Relaxed structures from a DFT study of the gas-phase ligand exchange RhF6 + SiH2Cl2 → RhClF5 + SiH2ClF

They can include metastable forms and fragments. Learned potentials proposed many of the starting structures.

An intermediate (2 Cl, 6 F, 2 H, 1 Rh and 1 Si atoms, quartet), relaxed in ωB97X-D3(BJ):
12
pbc="F F F"
Rh -1.346 0.75 0.464
F 0.524 -0.239 0.647
F -1.185 1.661 2.055
F -1.412 -0.227 -1.142
F -0.403 2.028 -0.397
F -2.005 -0.696 1.326
F -2.949 1.521 0.191
Cl 3.526 1.007 -0.137
Si 1.038 -1.215 -0.608
H 1.179 -0.391 -1.806
H 0.152 -2.38 -0.629
Cl 2.879 -1.818 0.036

The reactants' complex (2 Cl, 6 F, 2 H, 1 Rh and 1 Si atoms, quartet), relaxed in ωB97X-D3(BJ):
12
pbc="F F F"
Rh -1.461 0.951 -0.253
F 0.631 0.744 0.074
F -1.491 -0.841 0.081
F -1.088 2.693 -0.533
F -1.681 1.267 1.56
F -3.232 1.104 -0.525
F -1.185 0.588 -2.051
Cl 1.369 -1.675 -1.337
Si 1.537 -0.627 0.424
H 0.823 -1.23 1.546
H 2.859 -0.026 0.602
Cl 2.918 -2.947 0.41

The products' complex (2 Cl, 6 F, 2 H, 1 Rh and 1 Si atoms, quartet), relaxed in ωB97X-D3(BJ):
12
pbc="F F F"
Rh -1.358 -0.294 -0.794
F -2.462 0.93 -1.603
F -0.268 -0.347 -2.238
F -2.414 -1.629 -1.43
F 0.453 0.609 2.257
F -2.27 -0.185 0.757
F -0.099 1.062 -0.046
Cl 2.844 -0.814 1.729
Si 1.281 0.281 0.939
H 2.038 0.426 -0.474
H 2.069 1.595 0.605
Cl 0.186 -1.634 0.298
